Relaxed structures from a DFT study of an N vacancy near the interface of Al2O3 on GaN(0001)

They can include metastable forms and reference structures, such as a clean host or a free molecule. Learned potentials proposed many of the starting structures, and made any amorphous part.

A reaction's end (Al52Ga75H6N74O79, charge +1), relaxed in HSE06:
286
Lattice="11.4785 0 0 -0.4415 11.47 0 -0.3313 -0.3754 23.6772" pbc="T T T"
N 7.865 5.494 0.046
N 0.798 10.082 0.043
N 8.747 2.452 0.117
N 2.532 3.998 0.069
N 10.958 4.781 0.127
N 6.547 0.164 0.237
N 0.336 1.68 0.185
N 4.755 6.265 0.164
N 6.967 8.551 0.156
N 3.91 9.358 0.185
N 1.687 7.058 0.258
N 10.048 7.828 0.297
N 9.16 10.886 0.284
Ga 5.167 1.476 0.661
Ga 2.162 2.179 0.671
Ga 7.363 3.733 0.668
Ga 4.326 4.464 0.722
Ga 2.551 10.618 0.736
Ga 10.481 3.003 0.764
Ga 1.232 5.236 0.787
Ga 9.58 6 0.798
Ga 6.561 6.747 0.767
Ga 3.487 7.569 0.81
Ga 0.344 8.353 0.831
Ga 5.671 9.822 0.825
Ga 10.97 11.331 0.795
Ga 8.306 0.727 0.851
Ga 8.688 9.082 0.882
N 2.119 2.171 2.642
N 5.195 1.433 2.658
N 10.512 2.968 2.723
N 7.413 3.723 2.675
N 4.338 4.484 2.684
N 1.242 5.249 2.744
N 6.538 6.783 2.733
N 2.547 10.606 2.706
N 10.958 11.368 2.742
N 8.296 0.689 2.782
N 9.62 6.011 2.758
N 3.443 7.554 2.754
N 0.357 8.323 2.773
N 8.728 9.087 2.809
N 5.651 9.848 2.766
Ga 3.444 0.918 3.322
Ga 0.362 1.691 3.346
Ga 5.659 3.204 3.313
Ga 2.588 3.939 3.276
Ga 4.77 6.265 3.343
Ga 6.516 0.178 3.362
Ga 8.739 2.48 3.37
Ga 10.946 4.744 3.366
Ga 7.845 5.494 3.356
Ga 1.68 7.041 3.369
Ga 10.06 7.801 3.388
Ga 6.961 8.564 3.401
Ga 3.875 9.346 3.37
Ga 0.8 10.108 3.397
Ga 9.184 10.879 3.395
N 2.614 3.91 5.216
N 6.528 0.17 5.317
N 3.441 0.906 5.289
N 0.353 1.693 5.315
N 8.764 2.471 5.337
N 5.673 3.206 5.28
N 7.857 5.514 5.315
N 4.757 6.281 5.308
N 1.661 7.018 5.348
N 10.061 7.805 5.346
N 6.967 8.582 5.348
N 3.864 9.331 5.331
N 0.784 10.096 5.346
N 9.188 10.878 5.347
N 10.969 4.753 5.354
Ga 1.309 5.184 5.781
Ga 5.197 1.435 5.934
Ga 2.123 2.166 5.934
Ga 7.422 3.734 5.947
Ga 4.35 4.478 5.887
Ga 6.529 6.793 5.944
Ga 11.39 -0.085 5.986
Ga 8.295 0.68 5.958
Ga 10.527 2.97 5.986
Ga 9.614 6.028 5.967
Ga 3.425 7.546 5.955
Ga 0.337 8.314 5.983
Ga 8.74 9.093 5.974
Ga 5.634 9.861 5.953
Ga 2.547 10.611 5.967
H 1.717 4.824 7.41
N 4.363 4.499 7.842
N -0.097 -0.056 7.946
N 8.291 0.687 7.916
N 5.175 1.446 7.886
N 2.104 2.158 7.906
N 7.425 3.748 7.904
N 9.537 6.063 7.921
N 6.495 6.831 7.893
N 3.348 7.535 7.919
N 0.298 8.369 7.941
N 8.739 9.111 7.928
N 5.609 9.879 7.904
N 2.52 10.614 7.92
N 10.55 3.029 7.963
Ga 8.739 2.462 8.548
Ga 5.664 3.215 8.503
Ga 2.689 3.869 8.488
Ga 4.737 6.298 8.497
Ga 6.956 8.627 8.523
Ga 3.849 9.358 8.545
Ga 6.507 0.201 8.555
Ga 3.436 0.901 8.577
Ga 0.344 1.696 8.638
Ga 7.778 5.55 8.566
H 0.642 5.785 8.608
Ga 10.026 7.82 8.604
Ga 0.762 10.137 8.618
Ga 9.18 10.894 8.586
Ga 10.704 4.798 8.721
Ga 1.612 7.234 8.709
N 5.606 3.266 10.428
N 2.551 4.017 10.419
N 4.756 6.337 10.415
N 6.467 0.264 10.502
N 3.381 0.943 10.528
N 8.724 2.468 10.479
N 7.783 5.55 10.528
N 6.967 8.683 10.453
N 3.835 9.39 10.479
N 9.201 10.899 10.533
N 0.322 1.652 10.626
N 10.812 4.751 10.644
N 1.683 7.077 10.636
N 10.049 7.766 10.556
N 0.781 10.038 10.579
Ga 1.181 5.247 11.01
Ga 7.371 3.731 11.057
Ga 4.355 4.575 11.063
Ga 6.487 6.891 11.086
Ga 3.489 7.614 11.122
Ga 8.748 9.127 11.112
Ga 5.612 9.941 11.076
Ga 8.259 0.684 11.176
Ga 5.126 1.533 11.175
Ga 2.098 2.231 11.177
Ga 10.445 2.919 11.194
Ga 2.52 10.627 11.213
Ga 9.486 6.053 11.327
Ga 0.3 8.276 11.31
Ga -0.53 11.282 11.312
H 8.299 0.648 12.714
O 1.103 5.043 12.836
O 6.577 7.415 12.843
O 4.754 1.961 12.945
O 7.302 3.374 12.872
O 4.744 4.784 12.905
O 3.89 7.529 12.905
O 9.066 8.971 12.934
O 5.305 10.021 12.885
O 1.847 2.488 13.005
O 10.39 2.998 13.111
O -0.256 10.705 13.1
O 2.538 10.83 13.087
O 9.007 6.15 13.164
O 0.205 7.853 13.186
Al 8.129 7.692 13.691
Al 5.595 3.315 13.753
Al 0.518 3.599 13.797
Al 5.292 8.413 13.826
Al 8.702 2.915 13.912
Al 4.04 6.085 13.922
Al 0.841 6.383 13.957
Al 4.135 10.92 13.965
Al 10.556 9.206 14.102
Al 1.123 11.118 14.321
Al 2.874 2.387 14.478
O 8.659 1.335 14.755
O -0.281 5.235 14.835
O 2.44 6.2 14.755
Al 9.335 5.756 14.944
O 6.961 8.641 14.865
O 5.544 0.49 15.008
O 4.135 3.59 14.997
O 4.251 9.444 14.989
O 5.086 6.877 15.068
O 9.627 7.645 15.117
O 3.076 0.728 15.184
O 0.436 0.773 15.195
O 6.671 2.984 15.215
O 8.963 4.043 15.188
O 0.695 9.603 15.238
O 9.442 10.268 15.229
O 1.39 3.124 15.326
Al 10.159 0.523 15.378
Al 7.033 1.178 15.594
O 7.524 5.963 15.685
Al 7.966 9.654 15.951
Al 6.498 7.341 16.141
Al 7.454 4.236 16.296
Al 4.515 0.852 16.502
Al 2.443 6.512 16.5
Al 0.651 2.005 16.636
Al -0.137 5.117 16.643
O 7.256 11.105 16.56
Al 4.332 3.96 16.73
Al 4.078 9.178 16.679
O 10.342 1.513 16.819
O 0.747 6.589 16.835
O 2.61 8.227 16.847
Al 0.961 9.034 16.888
O 9.74 5.84 16.96
Al 9.598 7.621 17.047
O 7.957 8.294 17.095
O 6.158 1.452 17.205
O 3.812 2.364 17.284
O 5.911 4.517 17.37
O 3.211 5.216 17.41
O 5.328 8.067 17.363
O 10.746 8.91 17.447
O 0.08 3.611 17.5
O 3.988 10.771 17.472
O 8.507 3.835 17.773
Al 9.532 2.458 18.029
Al 7.14 0.367 18.079
O 1.515 1.408 18.13
O 1.539 9.838 18.466
Al 9.061 5.363 18.706
O 8.497 1.177 18.752
Al 3.295 2.318 18.974
O 9.685 7.211 19.006
Al 5.068 7.685 19.076
Al 10.281 9.331 19.124
Al 1.539 -0.026 19.196
Al 5.887 4.637 19.199
O 5.911 10.797 19.258
O -0.628 11.042 19.309
Al 0.317 3.479 19.372
O 2.146 3.679 19.378
O 10.708 4.965 19.447
Al 2.924 5.328 19.378
O 4.644 6.015 19.418
O 1.659 6.646 19.444
O 3.741 8.819 19.431
O 8.691 10.13 19.386
Al 4.095 10.656 19.369
O 10.556 2.218 19.482
O 3.39 0.598 19.604
Al 9.866 0.516 19.687
O 4.81 3.27 19.673
O 7.531 5.202 19.709
Al 1.935 8.45 19.651
Al -0.209 6.671 19.825
O 6.495 8.104 19.948
Al 7.117 9.692 19.876
O 0.104 8.504 20.087
O 1.583 -0.292 21.136
O 6.739 2.094 21.345
O 0.533 3.625 21.308
O 3.043 5.147 21.304
O 3.979 10.62 21.325
O 9.328 0.638 21.418
Al 5.244 2.939 21.549
O 5.804 4.772 21.534
O 2.036 8.643 21.472
O 3.409 2.281 21.552
O 8.963 3.858 21.59
Al 7.601 5.128 21.649
O 10.777 6.316 21.563
O 7.243 9.759 21.646
Al 3.165 0.451 21.668
O 8.018 6.918 21.733
O 4.831 7.643 21.744
Al 2.238 3.643 21.843
O 10.031 9.261 21.755
Al 0.478 9.588 21.769
Al 8.348 2.136 21.906
Al 10.608 4.517 21.915
Al 6.632 8.07 21.892
Al 4.481 5.898 21.978
Al 3.662 9.001 22.003
Al 9.625 7.525 22.146
Al 8.769 10.478 22.138
H -0.032 1.281 22.844
H 6.256 -0.247 22.895
H 1.352 6.713 22.917
N 3.1 0.5 23.645
N 5.271 2.855 23.647
